Relaxed surfaces of SiTaAs (P4/nmm)

Miller indices refer to the conventional cell with roughly a = 3.5 Å, c = 7.8 Å. A slab's termination, or an adsorbate's site, needn't be the most stable one. Unless it was free, the lattice is the bulk crystal's, which may come from another functional.

A (111) slab (10 As, 10 Si and 10 Ta atoms), relaxed in r2SCAN:
30
Lattice="4.9524 0 0 2.4762 8.2491 0 0 0 25.5076" pbc="T T F"
As 2.476 2.303 7.544
Ta 4.952 1.496 7.735
Si 3.739 7.479 7.938
Si 6.166 7.479 7.938
As 4.952 4.323 8.18
Ta 2.476 5.137 8.679
Ta 2.476 0.786 9.863
As 4.952 1.816 10.191
Si 3.708 6.752 10.346
Si 6.197 6.752 10.346
As 2.476 3.438 10.638
Ta 4.952 4.454 10.966
Ta 4.952 0.047 12.196
As 2.476 1.07 12.48
Si 3.719 6.019 12.754
Si 6.186 6.019 12.754
As 4.952 2.719 13.027
Ta 2.476 3.743 13.312
Ta 4.952 7.584 14.541
As 4.952 0.352 14.87
Si 3.708 5.287 15.162
Si 6.197 5.287 15.162
As 2.476 1.974 15.316
Ta 4.952 3.003 15.645
Ta 2.476 6.901 16.829
As 4.952 7.716 17.328
Si 3.739 4.559 17.569
Si 6.166 4.559 17.569
Ta 2.476 2.293 17.772
As 4.952 1.487 17.964

A (101) slab (10 As, 10 Si and 10 Ta atoms), relaxed in r2SCAN:
30
Lattice="3.5019 0 0 0 8.6128 0 0 0 30.0183" pbc="T T F"
As 2.626 1.769 7.538
Si 2.626 6.757 7.751
Ta 0.875 0.048 8.674
Ta 2.626 4.244 8.714
Si 0.875 6.107 9.345
As 0.875 2.591 9.727
As 2.626 0.291 10.657
Si 2.626 5.417 11.002
Ta 2.626 2.865 11.805
Ta 0.875 7.24 11.849
Si 0.875 4.699 12.602
As 0.875 1.195 12.956
As 2.626 7.493 13.861
Si 2.626 3.986 14.21
Ta 2.626 1.441 14.992
Ta 0.875 5.817 15.026
Si 0.875 3.273 15.809
As 0.875 8.379 16.158
As 2.626 6.064 17.062
Si 2.626 2.56 17.417
Ta 2.626 0.019 18.169
Ta 0.875 4.394 18.213
Si 0.875 1.842 19.016
As 0.875 6.968 19.361
As 2.626 4.668 20.292
Si 2.626 1.151 20.673
Ta 0.875 3.015 21.305
Ta 2.626 7.211 21.345
Si 0.875 0.501 22.267
As 0.875 5.49 22.481

A (113) slab (12 As, 12 Si and 12 Ta atoms), relaxed in r2SCAN:
36
Lattice="4.9524 0 0 2.4762 10.8213 0 0 0 26.2861" pbc="T T F"
As 4.952 3.018 7.571
Ta 2.476 3.297 8.332
Si 3.752 5.723 8.57
Si 6.153 5.723 8.57
As 2.476 0.891 9.238
As 4.952 8.519 9.208
Ta 2.476 7.838 9.325
Ta 4.952 1.761 9.976
Si 1.25 4.051 10.479
Si 3.702 4.051 10.478
As 2.476 10.09 10.919
Ta 4.952 6.288 10.983
Ta 2.476 0.011 11.738
As 2.476 7.069 11.692
Si 1.238 2.322 12.257
Si 3.715 2.322 12.257
Ta 2.476 4.613 12.786
As 4.952 8.384 12.759
As 4.952 5.381 13.527
Ta 2.476 9.152 13.5
Si 1.238 0.622 14.029
Si 3.714 0.622 14.029
Ta 4.952 2.933 14.548
As 2.476 6.696 14.594
Ta 4.952 7.477 15.303
As 2.476 3.675 15.367
Si 3.702 9.714 15.808
Si 6.203 9.714 15.808
Ta 2.476 1.183 16.31
As 4.952 2.053 17.048
Ta 2.476 5.928 16.961
As 4.952 5.247 17.078
Si 3.752 8.043 17.716
Si 6.152 8.042 17.716
Ta 2.476 10.468 17.954
As 4.952 10.748 18.715

A (313) slab (22 As, 22 Si and 22 Ta atoms), relaxed in r2SCAN:
66
Lattice="8.6128 0 0 -1.4238 10.9819 0 0 0 26.8121" pbc="T T F"
As 0.313 9.65 7.512
Si 5.298 9.643 7.805
Ta 0.013 0.413 8.323
As 0.353 6.268 8.553
Si 6.078 0.817 8.745
Ta 2.787 9.865 8.665
Si 5.318 6.287 8.768
As 2.709 0.943 9.11
Ta 7.242 8.203 9.162
As 0.157 2.846 9.268
Si 5.383 2.946 9.684
Ta 2.809 6.565 9.683
Si 4.683 8.403 9.809
Ta 7.212 4.867 10.114
As 1.148 8.516 10.181
Ta 2.791 3.124 10.606
As -1.113 10.445 10.603
Si 4.66 5.054 10.778
Si 3.999 10.575 10.846
Ta 7.239 1.506 11.149
As 1.157 5.166 11.14
As 7.492 7.114 11.557
Ta 1.427 10.793 11.62
Si 4.699 1.748 11.817
Si 3.99 7.2 11.887
As 1.168 1.832 12.199
Ta 5.814 9.122 12.183
As 7.489 3.775 12.527
Ta 1.442 7.426 12.648
Si 3.971 3.872 12.862
Si 3.269 9.349 12.906
Ta 5.826 5.776 13.171
As -0.234 9.434 13.252
As 7.493 0.441 13.56
Ta 1.433 4.099 13.641
Si 3.99 0.526 13.906
Si 3.288 6.003 13.95
Ta 5.817 2.449 14.164
As -0.23 6.099 14.285
Ta 1.445 0.752 14.629
As 6.091 8.042 14.613
Si 3.269 2.674 14.925
Si 2.56 8.126 14.995
Ta 4.408 10.064 15.192
As -0.233 2.76 15.255
As 6.102 4.708 15.672
Ta 0.02 8.369 15.663
Si 2.598 4.821 16.034
Si 1.836 10.281 15.966
Ta 4.468 6.75 16.206
As 6.948 10.411 16.21
As 6.111 1.358 16.631
Ta 0.047 5.007 16.698
Si 2.576 1.471 17.003
Ta 4.45 3.309 17.13
Si 1.876 6.929 17.128
As 7.102 7.028 17.544
Ta 0.017 1.672 17.65
As 4.549 8.931 17.702
Si 1.94 3.588 18.044
Ta 4.472 0.01 18.147
Si 1.181 9.057 18.067
As 6.905 3.606 18.259
Ta 7.245 9.461 18.489
Si 1.961 0.231 19.007
As 6.946 0.224 19.3

A (112) slab (10 As, 10 Si and 10 Ta atoms), relaxed in r2SCAN:
30
Lattice="4.9524 0 0 0 9.2975 0 0 0 24.4334" pbc="T T F"
As 0 3.655 7.476
Si 1.21 6.661 7.962
Si 3.743 6.661 7.962
Ta 2.476 4.275 8.134
As 0 0.489 8.291
Ta 2.476 8.88 8.293
As 2.476 2.06 9.444
Ta 0 2.961 10.066
Si 1.244 5.363 10.124
Si 3.708 5.363 10.124
Ta 0 7.681 10.209
As 2.476 8.577 10.77
As 0 0.757 11.562
Ta 2.476 1.673 12.147
Si 1.229 4.022 12.217
Si 3.723 4.022 12.217
Ta 2.476 6.37 12.286
As 0 7.286 12.871
As 2.476 8.764 13.663
Ta 0 0.362 14.225
Si 1.244 2.68 14.309
Si 3.708 2.68 14.309
Ta 0 5.082 14.367
As 2.476 5.983 14.99
As 0 7.554 16.142
Ta 2.476 8.46 16.14
Ta 2.476 3.768 16.299
Si 1.21 1.383 16.472
Si 3.743 1.383 16.472
As 0 4.388 16.957

A (212) slab (16 As, 16 Si and 16 Ta atoms), relaxed in r2SCAN:
48
Lattice="7.8304 0 0 1.5661 8.4692 0 0 0 26.4689" pbc="T T F"
As 8.386 6.895 7.468
Si 7.474 2.004 7.784
Ta 2.646 8.264 8.057
Si 1.989 2.224 8.423
Ta 8.276 4.417 8.59
As 5.116 7.649 8.676
As 2.78 5.514 8.781
Si 4.321 2.494 9.092
Ta 5.891 0.334 9.282
Si 6.63 2.806 9.912
Ta 5.076 4.991 9.994
As 7.429 6.217 10.275
As 1.952 8.091 10.438
Ta 2.754 0.892 10.718
Si 1.177 3.03 10.665
Si 3.534 3.329 11.36
Ta 1.944 5.504 11.414
As 4.298 6.776 11.736
As 5.1 0.198 11.799
Si 5.866 3.643 12.127
Ta 7.435 1.482 12.174
Si 8.218 3.922 12.879
Ta 6.652 6.075 12.873
As 1.966 0.771 13.243
As 8.997 7.338 13.226
Ta 4.311 2.034 13.596
Si 2.745 4.186 13.59
Si 5.097 4.465 14.342
Ta 3.527 6.627 14.295
As 6.664 1.332 14.733
As 5.862 7.91 14.67
Ta 1.188 2.604 15.055
Si 7.429 4.78 15.109
Si 1.955 5.078 15.804
Ta 8.209 7.216 15.751
As 1.18 0.017 16.031
As 3.534 1.892 16.194
Ta 5.886 3.118 16.475
Si 4.332 5.303 16.557
Ta 5.071 7.774 17.187
Si 6.642 5.615 17.377
As 8.182 2.595 17.688
As 5.847 0.46 17.793
Ta 2.687 3.692 17.879
Si 1.143 5.885 18.046
Ta 2.053 8.313 18.412
Si 3.488 6.104 18.685
As 2.576 1.214 19.001
